Relaxed structures: C2/m CuAl(11-2) on R-3m RbNdS2(10-14)

3 cells of CuAl(11-2) on 4 of RbNdS2(10-14), with [132] along [1-210]; the film is strained by −1.7% and −4.3% in the plane and +2.4% along its normal. The learned potential PET-MAD placed the film on the substrate, for up to three pairs of terminations. DFT then relaxed up to 6 Å on each side of the interface, with the rest of the substrate held and the rest of the film rigid, and the same atoms of each slab alone.

The interface (75 Al, 75 Cu, 24 Nd, 24 Rb and 48 S atoms), relaxed in r2SCAN+rVV10:
246
Lattice="8.3916 0 0 0 18.0893 0 0 0 43.2" pbc="T T F"
S 0.003 1.717 6.616
S 4.198 1.717 6.616
Rb 2.103 8.158 6.627
Rb 6.299 8.158 6.627
S 0.003 10.762 6.616
S 4.198 10.762 6.616
Rb 2.103 17.202 6.627
Rb 6.299 17.202 6.627
Nd 2.098 3.547 6.926
Nd 6.293 3.547 6.926
Nd 2.098 12.592 6.926
Nd 6.293 12.592 6.926
S 0.001 5.561 6.977
S 4.197 5.561 6.977
S 0.001 14.605 6.977
S 4.197 14.605 6.977
S 2.098 3.72 9.731
S 6.294 3.72 9.731
S 2.098 12.765 9.731
S 6.294 12.765 9.731
Rb 0.002 1.155 9.879
Rb 4.197 1.155 9.879
Nd 4.195 5.734 9.859
Nd 8.391 5.734 9.859
Rb 0.002 10.2 9.879
Rb 4.197 10.2 9.879
Nd 4.195 14.779 9.859
Nd 8.391 14.779 9.859
S 2.097 7.674 10.055
S 6.293 7.674 10.055
S 2.097 16.719 10.055
S 6.293 16.719 10.055
S 0 5.791 12.798
S 4.196 5.791 12.798
S 0 14.835 12.798
S 4.196 14.835 12.798
Rb 2.098 3.205 13.004
Rb 6.294 3.205 13.004
Nd 2.098 7.728 13.004
Nd 6.294 7.728 13.004
Rb 2.098 12.25 13.004
Rb 6.294 12.25 13.004
Nd 2.098 16.772 13.004
Nd 6.294 16.772 13.004
S 0 0.62 13.209
S 4.196 0.62 13.209
S 0 9.665 13.209
S 4.196 9.665 13.209
S 2.098 7.737 15.866
S 6.294 7.737 15.866
S 2.098 16.782 15.866
S 6.294 16.782 15.866
Nd 0 0.629 16.072
Nd 4.196 0.629 16.072
Rb 0 5.152 16.072
Rb 4.196 5.152 16.072
Nd 0 9.674 16.072
Nd 4.196 9.674 16.072
Rb 0 14.196 16.072
Rb 4.196 14.196 16.072
S 2.098 2.567 16.278
S 6.294 2.567 16.278
S 2.098 11.611 16.278
S 6.294 11.611 16.278
S 4.207 9.74 18.875
S 8.386 9.717 18.919
S 4.209 0.698 18.974
S 8.359 0.696 18.979
Rb 2.093 7.173 19.13
Rb 6.273 7.156 19.146
Nd 2.089 11.676 19.116
Nd 6.318 11.689 19.116
Nd 2.079 2.624 19.166
Nd 6.29 2.643 19.158
Rb 2.087 16.172 19.207
Rb 6.312 16.169 19.243
S 4.189 4.534 19.378
S 0.013 13.613 19.438
S 4.207 13.624 19.381
S 8.361 4.569 19.465
S 2.128 11.578 21.883
S 6.311 11.648 21.906
S 2.036 2.613 22.009
Rb 4.261 9.187 21.984
Rb 4.199 0.072 22.232
Rb 8.289 9.142 22.204
Nd 4.204 13.449 22.212
Nd 4.008 4.663 22.257
Rb 8.371 0.094 22.361
S 6.32 2.807 22.405
Nd 0.006 4.788 22.364
S 6.116 6.591 22.408
S 2.075 6.752 22.391
Nd 0.076 13.39 22.365
S 2.139 15.393 22.39
S 6.372 15.406 22.575
Cu 2.467 2.47 24.278
Cu 2.442 8.098 24.349
Cu 2.372 14.467 24.448
Al 5.526 6.236 24.678
Al 6.227 3.473 24.776
Al 6.238 15.652 24.871
Cu 3.79 10.19 25.021
Cu 3.961 4.38 25.105
Cu 3.767 16.338 25.065
Al 1.379 10.182 25.245
Al 6.204 9.617 25.338
Al 1.47 4.316 25.413
Cu 7.697 11.555 25.439
Al 5.215 12.043 25.385
Al 1.335 16.415 25.393
Cu 7.685 5.416 25.49
Cu 7.634 17.645 25.606
Al 5.228 18.054 25.608
Cu 2.761 0.368 25.744
Cu 2.748 12.339 25.673
Al 0.674 1.571 25.834
Cu 2.875 6.305 25.932
Al 0.657 7.445 25.898
Al 0.64 13.585 25.852
Al 4.138 2.358 26.265
Al 4.163 8.246 26.302
Al 4.132 14.362 26.268
Cu 6.619 1.648 26.401
Cu 6.612 7.488 26.434
Cu 6.599 13.662 26.355
Cu 8.022 3.501 26.944
Cu 8.055 9.488 26.926
Cu 7.959 15.581 26.877
Cu 0.986 11.467 27.431
Al 3.538 10.732 27.467
Al 3.437 16.804 27.55
Al 3.513 4.691 27.605
Cu 0.951 5.456 27.552
Cu 0.95 17.542 27.556
Al 6.892 11.481 27.844
Al 6.891 5.45 27.902
Cu 4.831 12.796 28.048
Al 6.895 17.524 27.962
Cu 4.823 0.745 28.062
Cu 4.823 6.755 28.131
Al 2.36 1.197 28.161
Al 2.377 7.19 28.212
Al 2.373 13.177 28.179
Cu 8.291 13.585 28.343
Cu 8.294 1.546 28.394
Cu 8.305 7.571 28.427
Al 6.22 2.841 28.538
Al 6.202 8.863 28.484
Al 6.213 14.895 28.525
Al 1.302 9.632 28.927
Al 1.264 15.625 28.915
Cu 3.779 2.814 29.04
Al 1.275 3.581 28.959
Cu 3.766 8.885 29.019
Cu 3.752 14.897 28.966
Cu 5.172 10.806 29.532
Cu 5.148 16.83 29.549
Cu 5.174 4.767 29.561
Cu 6.535 0.685 30.086
Al 0.635 5.97 30.117
Cu 6.535 6.715 30.086
Al 0.635 12 30.117
Cu 6.535 12.745 30.086
Al 0.635 18.03 30.117
Al 4.068 0.677 30.523
Al 4.068 6.707 30.523
Al 4.068 12.737 30.523
Cu 1.997 1.986 30.667
Cu 1.997 8.016 30.667
Cu 1.997 14.046 30.667
Al 7.921 2.387 30.827
Al 7.921 8.416 30.827
Al 7.921 14.446 30.827
Cu 5.452 2.788 30.988
Cu 5.452 8.818 30.988
Cu 5.452 14.848 30.988
Al 3.38 4.098 31.132
Al 3.38 10.128 31.132
Al 3.38 16.158 31.132
Al 6.816 4.834 31.538
Al 6.816 10.864 31.538
Al 6.816 16.894 31.538
Cu 0.923 4.087 31.573
Cu 0.923 10.117 31.573
Cu 0.923 16.146 31.573
Cu 2.287 0.007 32.098
Cu 2.287 6.036 32.098
Cu 2.287 12.066 32.098
Cu 3.671 1.964 32.614
Cu 3.671 7.994 32.614
Cu 3.671 14.024 32.614
Al 6.143 1.19 32.698
Al 6.143 7.22 32.698
Al 6.143 13.25 32.698
Al 1.23 1.931 33.126
Al 1.23 7.96 33.126
Al 1.23 13.99 33.126
Cu 7.52 3.246 33.197
Cu 7.52 9.276 33.197
Cu 7.52 15.306 33.197
Al 5.068 3.639 33.424
Al 5.068 9.668 33.424
Al 5.068 15.698 33.424
Cu 2.606 4.043 33.562
Cu 2.606 10.073 33.562
Cu 2.606 16.102 33.562
Al 0.538 5.371 33.718
Al 0.538 11.4 33.718
Al 0.538 17.43 33.718
Al 3.928 0.065 34.07
Cu 6.465 5.352 34.118
Al 3.928 6.095 34.07
Cu 6.465 11.381 34.118
Al 3.928 12.124 34.07
Cu 6.465 17.411 34.118
Cu 7.765 1.301 34.711
Cu 7.765 7.331 34.711
Cu 7.765 13.361 34.711
Cu 0.786 3.239 35.159
Cu 0.786 9.268 35.159
Cu 0.786 15.298 35.159
Al 3.444 2.486 35.298
Al 3.444 8.516 35.298
Al 3.444 14.545 35.298
Al 6.743 3.261 35.729
Al 6.743 9.291 35.729
Al 6.743 15.321 35.729
Cu 4.681 4.526 35.821
Cu 4.681 10.556 35.821
Cu 4.681 16.586 35.821
Cu 8.131 5.282 36.09
Cu 8.131 11.311 36.09
Cu 8.131 17.341 36.09
Al 5.96 0.63 36.233
Al 2.218 4.709 36.236
Al 5.96 6.66 36.233
Al 2.218 10.739 36.236
Al 5.96 12.69 36.233
Al 2.218 16.768 36.236
Al 1.276 1.159 36.288
Al 1.276 7.188 36.288
Al 1.276 13.218 36.288
Cu 3.598 0.536 36.595
Cu 3.598 6.566 36.595
Cu 3.598 12.596 36.595

The strained slab of C2/m CuAl(11-2) alone (75 Al and 75 Cu atoms), relaxed in r2SCAN+rVV10:
150
Lattice="8.3916 0 0 0 18.0893 0 0 0 25.6" pbc="T T F"
Cu 2.48 2.353 6.749
Cu 2.481 8.382 6.748
Cu 2.479 14.413 6.749
Cu 3.769 4.304 7.208
Cu 3.769 10.333 7.207
Cu 3.769 16.363 7.208
Al 6.145 3.666 7.414
Al 1.299 4.363 7.359
Al 6.145 9.695 7.414
Al 1.299 10.392 7.359
Al 6.144 15.725 7.414
Al 1.298 16.424 7.359
Al 5.162 0.134 7.504
Al 5.162 6.163 7.504
Al 5.161 12.192 7.505
Cu 7.581 5.592 7.707
Cu 7.581 11.621 7.707
Cu 7.58 17.651 7.707
Cu 2.734 0.327 8.003
Al 0.605 1.549 8.024
Cu 2.733 6.357 8.003
Al 0.605 7.579 8.025
Cu 2.732 12.386 8.001
Al 0.605 13.609 8.025
Cu 6.587 1.613 8.635
Al 4.104 2.361 8.586
Cu 6.587 7.643 8.635
Al 4.103 8.391 8.586
Cu 6.586 13.673 8.635
Al 4.103 14.42 8.585
Cu 8.006 3.545 9.089
Cu 8.006 9.575 9.089
Cu 8.005 15.605 9.089
Al 3.483 4.763 9.71
Cu 0.949 5.489 9.655
Al 3.484 10.794 9.709
Cu 0.949 11.519 9.655
Al 3.483 16.823 9.709
Cu 0.949 17.549 9.655
Al 6.872 5.492 10.097
Al 6.872 11.522 10.097
Al 6.872 17.552 10.097
Cu 4.811 0.769 10.298
Cu 4.811 6.799 10.298
Cu 4.811 12.829 10.298
Al 2.336 1.194 10.379
Al 2.336 7.223 10.379
Al 2.336 13.253 10.378
Cu 8.278 1.58 10.583
Cu 8.278 7.61 10.583
Cu 8.278 13.64 10.583
Al 6.194 2.892 10.718
Al 6.194 8.922 10.718
Al 6.194 14.952 10.718
Al 1.255 3.634 11.121
Al 1.255 9.664 11.121
Al 1.254 15.694 11.121
Cu 3.735 2.885 11.203
Cu 3.735 8.915 11.202
Cu 3.735 14.944 11.202
Cu 5.138 4.815 11.745
Cu 5.138 10.845 11.745
Cu 5.138 16.875 11.745
Cu 6.509 0.731 12.28
Al 0.608 6.016 12.31
Cu 6.509 6.761 12.28
Al 0.608 12.046 12.31
Cu 6.509 12.791 12.28
Al 0.608 18.075 12.31
Al 4.042 0.723 12.716
Al 4.042 6.753 12.716
Al 4.042 12.782 12.716
Cu 1.97 2.032 12.861
Cu 1.97 8.062 12.861
Cu 1.97 14.092 12.861
Al 7.895 2.432 13.021
Al 7.895 8.462 13.021
Al 7.895 14.492 13.021
Cu 5.426 2.834 13.181
Cu 5.426 8.864 13.181
Cu 5.426 14.894 13.181
Al 3.353 4.144 13.325
Al 3.353 10.174 13.325
Al 3.353 16.203 13.325
Al 6.79 4.88 13.731
Al 6.79 10.91 13.731
Al 6.79 16.939 13.731
Cu 0.897 4.133 13.767
Cu 0.897 10.162 13.767
Cu 0.897 16.192 13.767
Cu 2.26 0.052 14.291
Cu 2.26 6.082 14.291
Cu 2.26 12.112 14.291
Cu 3.645 2.01 14.807
Cu 3.645 8.04 14.807
Cu 3.645 14.069 14.807
Al 6.117 1.236 14.891
Al 6.117 7.266 14.891
Al 6.117 13.295 14.891
Al 1.203 1.976 15.319
Al 1.203 8.006 15.319
Al 1.203 14.036 15.319
Cu 7.494 3.292 15.39
Cu 7.494 9.321 15.39
Cu 7.494 15.351 15.39
Al 5.042 3.684 15.618
Al 5.042 9.714 15.618
Al 5.042 15.744 15.618
Cu 2.58 4.088 15.755
Cu 2.58 10.118 15.755
Cu 2.58 16.148 15.755
Al 0.511 5.416 15.911
Al 0.511 11.446 15.911
Al 0.511 17.476 15.911
Al 3.902 0.111 16.264
Cu 6.439 5.397 16.311
Al 3.902 6.14 16.264
Cu 6.439 11.427 16.311
Al 3.902 12.17 16.264
Cu 6.439 17.457 16.311
Cu 7.738 1.347 16.905
Cu 7.738 7.377 16.905
Cu 7.738 13.406 16.905
Cu 0.76 3.284 17.353
Cu 0.76 9.314 17.353
Cu 0.76 15.344 17.353
Al 3.418 2.531 17.491
Al 3.418 8.561 17.491
Al 3.418 14.591 17.491
Al 6.716 3.307 17.923
Al 6.716 9.337 17.923
Al 6.716 15.367 17.923
Cu 4.655 4.572 18.014
Cu 4.655 10.601 18.014
Cu 4.655 16.631 18.014
Cu 8.105 5.327 18.283
Cu 8.105 11.357 18.283
Cu 8.105 17.387 18.283
Al 5.933 0.676 18.427
Al 2.192 4.755 18.43
Al 5.933 6.706 18.427
Al 2.192 10.784 18.43
Al 5.933 12.736 18.427
Al 2.192 16.814 18.43
Al 1.25 1.204 18.482
Al 1.25 7.234 18.482
Al 1.25 13.264 18.482
Cu 3.572 0.582 18.788
Cu 3.572 6.612 18.788
Cu 3.572 12.642 18.788

The interface (75 Al, 75 Cu, 24 Nd, 24 Rb and 48 S atoms), relaxed in r2SCAN+rVV10:
246
Lattice="8.3916 0 0 0 18.0893 0 0 0 43.2" pbc="T T F"
S 0.003 1.717 6.711
S 4.198 1.717 6.711
Rb 2.103 8.158 6.722
Rb 6.299 8.158 6.722
S 0.003 10.762 6.711
S 4.198 10.762 6.711
Rb 2.103 17.202 6.722
Rb 6.299 17.202 6.722
Nd 2.098 3.547 7.022
Nd 6.293 3.547 7.022
Nd 2.098 12.592 7.022
Nd 6.293 12.592 7.022
S 0.001 5.561 7.072
S 4.197 5.561 7.072
S 0.001 14.605 7.072
S 4.197 14.605 7.072
S 2.098 3.72 9.826
S 6.294 3.72 9.826
S 2.098 12.765 9.826
S 6.294 12.765 9.826
Rb 0.002 1.155 9.974
Rb 4.197 1.155 9.974
Nd 4.195 5.734 9.954
Nd 8.391 5.734 9.954
Rb 0.002 10.2 9.974
Rb 4.197 10.2 9.974
Nd 4.195 14.779 9.954
Nd 8.391 14.779 9.954
S 2.097 7.674 10.15
S 6.293 7.674 10.15
S 2.097 16.719 10.15
S 6.293 16.719 10.15
S 0 5.791 12.893
S 4.196 5.791 12.893
S 0 14.835 12.893
S 4.196 14.835 12.893
Rb 2.098 3.205 13.099
Rb 6.294 3.205 13.099
Nd 2.098 7.728 13.099
Nd 6.294 7.728 13.099
Rb 2.098 12.25 13.099
Rb 6.294 12.25 13.099
Nd 2.098 16.772 13.099
Nd 6.294 16.772 13.099
S 0 0.62 13.305
S 4.196 0.62 13.305
S 0 9.665 13.305
S 4.196 9.665 13.305
S 2.098 7.737 15.962
S 6.294 7.737 15.962
S 2.098 16.782 15.962
S 6.294 16.782 15.962
Nd 0 0.629 16.167
Nd 4.196 0.629 16.167
Rb 0 5.152 16.167
Rb 4.196 5.152 16.167
Nd 0 9.674 16.167
Nd 4.196 9.674 16.167
Rb 0 14.196 16.167
Rb 4.196 14.196 16.167
S 2.098 2.567 16.373
S 6.294 2.567 16.373
S 2.098 11.611 16.373
S 6.294 11.611 16.373
S 8.377 0.674 19.016
S 0.018 9.722 19.044
S 4.194 9.737 19.005
S 4.192 0.668 19.063
Rb 2.079 7.117 19.106
Nd 2.093 11.67 19.215
Nd 6.324 11.657 19.232
Nd 2.083 2.589 19.26
Nd 6.275 2.657 19.29
Rb 6.306 7.144 19.302
Rb 2.108 16.181 19.269
Rb 6.28 16.176 19.259
S 4.144 4.517 19.493
S 0.009 13.633 19.497
S 4.216 13.614 19.464
S 0.008 4.519 19.564
S 2.12 11.686 22.043
S 6.339 11.688 22.021
S 6.264 2.73 22.136
S 2.029 6.503 22.105
Rb 8.062 18.061 22.103
Rb 4.199 9.169 22.183
Nd 4.242 13.528 22.28
Rb 4.238 0.045 22.352
S 2.02 2.456 22.406
Nd 4.154 4.626 22.407
Nd 0.027 13.578 22.37
Nd 8.364 4.618 22.497
S 2.195 15.488 22.468
S 6.188 6.635 22.566
Rb 0.046 9.168 22.578
S 6.362 15.474 22.831
Cu 1.48 0.922 24.223
Cu 1.926 12.375 24.208
Cu 1.784 6.582 24.277
Cu 2.863 2.839 24.636
Cu 2.722 14.816 24.614
Al 5.749 6.613 24.888
Cu 2.888 8.688 24.933
Al 6.533 16.042 25.123
Cu 4.133 10.727 25.337
Cu 4.2 4.756 25.353
Cu 4.068 16.761 25.372
Al 6.501 4.084 25.546
Al 1.631 16.839 25.488
Al 6.54 10.089 25.561
Cu 7.98 0.015 25.697
Al 1.777 4.672 25.733
Cu 8.068 5.923 25.672
Al 1.726 10.579 25.746
Cu 8.081 12.003 25.656
Al 5.609 12.528 25.672
Al 5.564 0.429 25.795
Cu 3.119 0.77 26.11
Al 1.011 14.012 26.118
Al 0.996 7.919 26.22
Cu 3.196 12.85 26.173
Al 1.009 2.03 26.305
Cu 3.294 6.755 26.251
Al 4.434 2.776 26.636
Cu 6.921 7.941 26.639
Al 4.51 14.854 26.613
Al 4.559 8.765 26.685
Cu 6.973 14.112 26.674
Cu 6.955 2.038 26.764
Cu 8.323 16.037 27.099
Cu 8.351 3.973 27.289
Cu 8.352 9.945 27.25
Al 3.886 11.173 27.843
Cu 1.314 11.934 27.809
Cu 1.305 17.957 27.796
Al 3.895 5.126 27.886
Cu 1.31 5.904 27.864
Al 3.799 17.229 27.863
Al 7.24 11.948 28.127
Al 7.231 5.936 28.151
Al 7.256 17.979 28.176
Cu 5.169 1.167 28.386
Cu 5.17 7.203 28.438
Cu 5.178 13.248 28.363
Al 2.714 1.581 28.532
Al 2.732 7.635 28.512
Al 2.715 13.656 28.518
Cu 0.255 1.994 28.742
Cu 0.257 8.015 28.721
Cu 0.253 14.056 28.65
Al 6.553 3.289 28.85
Al 6.539 9.297 28.778
Al 6.585 15.356 28.818
Al 1.612 16.085 29.235
Al 1.658 4.031 29.27
Al 1.647 10.074 29.258
Cu 4.129 15.345 29.302
Cu 4.125 3.257 29.352
Cu 4.124 9.318 29.366
Cu 5.531 11.254 29.834
Cu 5.523 17.277 29.844
Cu 5.525 5.216 29.853
Al 0.992 0.382 30.431
Cu 6.893 1.127 30.4
Al 0.992 6.411 30.431
Cu 6.893 7.157 30.4
Al 0.992 12.441 30.431
Cu 6.893 13.186 30.4
Al 4.426 1.118 30.836
Al 4.426 7.148 30.836
Al 4.426 13.178 30.836
Cu 2.354 2.428 30.981
Cu 2.354 8.457 30.981
Cu 2.354 14.487 30.981
Al 8.278 2.828 31.141
Al 8.278 8.857 31.141
Al 8.278 14.887 31.141
Cu 5.81 3.229 31.302
Cu 5.81 9.259 31.302
Cu 5.81 15.289 31.302
Al 3.737 4.539 31.445
Al 3.737 10.569 31.445
Al 3.737 16.599 31.445
Al 7.187 5.298 31.834
Al 7.187 11.328 31.834
Al 7.187 17.358 31.834
Cu 1.283 4.533 31.888
Cu 1.283 10.563 31.888
Cu 1.283 16.593 31.888
Cu 2.65 0.451 32.403
Cu 2.65 6.481 32.403
Cu 2.65 12.51 32.403
Cu 4.027 2.413 32.923
Cu 4.027 8.443 32.923
Cu 4.027 14.472 32.923
Al 6.481 1.631 33.024
Al 6.481 7.66 33.024
Al 6.481 13.69 33.024
Al 1.593 2.385 33.441
Al 1.593 8.415 33.441
Al 1.593 14.445 33.441
Cu 7.877 3.695 33.498
Cu 7.877 9.724 33.498
Cu 7.877 15.754 33.498
Al 5.419 4.11 33.71
Al 5.419 10.14 33.71
Al 5.419 16.17 33.71
Cu 2.976 4.478 33.895
Cu 2.976 10.507 33.895
Cu 2.976 16.537 33.895
Al 0.915 5.816 34.041
Al 0.915 11.846 34.041
Al 0.915 17.875 34.041
Cu 6.84 5.786 34.44
Cu 6.84 11.816 34.44
Cu 6.84 17.846 34.44
Al 4.159 0.55 34.456
Al 4.159 6.58 34.456
Al 4.159 12.609 34.456
Cu 8.123 1.753 35.005
Cu 8.123 7.783 35.005
Cu 8.123 13.813 35.005
Cu 1.151 3.698 35.495
Cu 1.151 9.728 35.495
Cu 1.151 15.758 35.495
Al 3.878 2.916 35.688
Al 3.878 8.946 35.688
Al 3.878 14.976 35.688
Al 7.101 3.716 36.036
Al 7.101 9.745 36.036
Al 7.101 15.775 36.036
Cu 5.053 5.023 36.111
Cu 5.053 11.053 36.111
Cu 5.053 17.083 36.111
Al 6.111 1.204 36.33
Al 6.111 7.234 36.33
Al 6.111 13.263 36.33
Al 1.724 1.571 36.425
Cu 0.112 5.744 36.418
Al 1.724 7.601 36.425
Cu 0.112 11.774 36.418
Al 1.724 13.631 36.425
Cu 0.112 17.804 36.418
Al 2.666 5.219 36.507
Al 2.666 11.249 36.507
Al 2.666 17.279 36.507

The strained slab of C2/m CuAl(11-2) alone (75 Al and 75 Cu atoms), relaxed in r2SCAN+rVV10:
150
Lattice="8.3916 0 0 0 18.0893 0 0 0 25.6" pbc="T T F"
Cu 1.498 0.703 6.671
Cu 1.5 6.731 6.671
Cu 1.498 12.761 6.671
Cu 2.87 2.715 7.168
Cu 2.871 8.745 7.168
Cu 2.87 14.775 7.168
Cu 4.118 4.716 7.69
Cu 4.119 10.745 7.69
Cu 4.119 16.775 7.69
Al 6.516 4.1 7.87
Al 1.642 4.659 7.865
Al 6.517 10.129 7.87
Al 1.643 10.689 7.864
Al 6.516 16.16 7.87
Al 1.642 16.719 7.865
Al 5.537 0.558 7.976
Al 5.537 6.588 7.976
Al 5.537 12.616 7.978
Cu 7.979 0.01 8.095
Cu 7.979 6.04 8.095
Cu 7.979 12.069 8.095
Cu 3.133 0.751 8.524
Cu 3.133 6.781 8.525
Cu 3.132 12.811 8.523
Al 0.982 2.043 8.6
Al 0.982 8.072 8.599
Al 0.982 14.102 8.599
Cu 6.943 2.053 9.114
Al 4.465 2.797 9.068
Cu 6.943 8.082 9.115
Al 4.465 8.827 9.069
Cu 6.943 14.112 9.115
Al 4.465 14.856 9.068
Cu 8.341 3.998 9.596
Cu 8.342 10.028 9.596
Cu 8.342 16.058 9.596
Cu 1.307 5.931 10.134
Cu 1.308 11.961 10.134
Cu 1.308 17.99 10.134
Al 3.854 5.185 10.201
Al 3.854 11.216 10.201
Al 3.854 17.245 10.201
Al 7.227 5.953 10.536
Al 7.227 11.983 10.536
Al 7.227 18.013 10.535
Cu 5.166 1.207 10.784
Cu 5.166 7.236 10.784
Cu 5.166 13.267 10.784
Al 2.701 1.618 10.886
Al 2.701 7.648 10.886
Al 2.701 13.678 10.885
Cu 0.242 2.025 11.091
Cu 0.242 8.054 11.091
Cu 0.242 14.084 11.091
Al 6.546 3.334 11.201
Al 6.546 9.363 11.201
Al 6.546 15.393 11.201
Al 1.624 4.075 11.612
Al 1.625 10.105 11.612
Al 1.625 16.134 11.612
Cu 4.1 3.318 11.702
Cu 4.1 9.348 11.701
Cu 4.1 15.378 11.701
Cu 5.501 5.257 12.223
Cu 5.501 11.287 12.223
Cu 5.501 17.317 12.223
Al 0.969 0.422 12.8
Cu 6.87 1.167 12.77
Al 0.969 6.452 12.8
Cu 6.87 7.197 12.77
Al 0.969 12.481 12.8
Cu 6.87 13.226 12.77
Al 4.403 1.159 13.206
Al 4.403 7.188 13.206
Al 4.403 13.218 13.206
Cu 2.331 2.468 13.351
Cu 2.331 8.498 13.351
Cu 2.331 14.527 13.351
Al 8.255 2.868 13.511
Al 8.255 8.898 13.511
Al 8.255 14.928 13.511
Cu 5.787 3.27 13.671
Cu 5.787 9.3 13.671
Cu 5.787 15.329 13.671
Al 3.714 4.58 13.815
Al 3.714 10.609 13.815
Al 3.714 16.639 13.815
Al 7.164 5.339 14.204
Al 7.164 11.368 14.204
Al 7.164 17.398 14.204
Cu 1.26 4.574 14.258
Cu 1.26 10.603 14.258
Cu 1.26 16.633 14.258
Cu 2.627 0.491 14.773
Cu 2.627 6.521 14.773
Cu 2.627 12.551 14.773
Cu 4.004 2.453 15.293
Cu 4.004 8.483 15.293
Cu 4.004 14.513 15.293
Al 6.458 1.671 15.393
Al 6.458 7.701 15.393
Al 6.458 13.731 15.393
Al 1.57 2.425 15.811
Al 1.57 8.455 15.811
Al 1.57 14.485 15.811
Cu 7.854 3.735 15.868
Cu 7.854 9.765 15.868
Cu 7.854 15.794 15.868
Al 5.396 4.151 16.079
Al 5.396 10.18 16.079
Al 5.396 16.21 16.079
Cu 2.953 4.518 16.264
Cu 2.953 10.548 16.264
Cu 2.953 16.578 16.264
Al 0.892 5.856 16.411
Al 0.892 11.886 16.411
Al 0.892 17.916 16.411
Al 4.136 0.59 16.825
Cu 6.817 5.826 16.81
Al 4.136 6.62 16.825
Cu 6.817 11.856 16.81
Al 4.136 12.65 16.825
Cu 6.817 17.886 16.81
Cu 8.1 1.794 17.375
Cu 8.1 7.823 17.375
Cu 8.1 13.853 17.375
Cu 1.128 3.739 17.865
Cu 1.128 9.768 17.865
Cu 1.128 15.798 17.865
Al 3.855 2.957 18.058
Al 3.855 8.986 18.058
Al 3.855 15.016 18.058
Al 7.077 3.756 18.406
Al 7.077 9.786 18.406
Al 7.077 15.816 18.406
Cu 5.029 5.063 18.48
Cu 5.029 11.093 18.48
Cu 5.029 17.123 18.48
Al 6.088 1.244 18.7
Al 6.088 7.274 18.7
Al 6.088 13.304 18.7
Al 1.701 1.612 18.794
Cu 0.089 5.785 18.788
Al 1.701 7.641 18.794
Cu 0.089 11.814 18.788
Al 1.701 13.671 18.794
Cu 0.089 17.844 18.788
Al 2.643 5.26 18.877
Al 2.643 11.29 18.877
Al 2.643 17.319 18.877
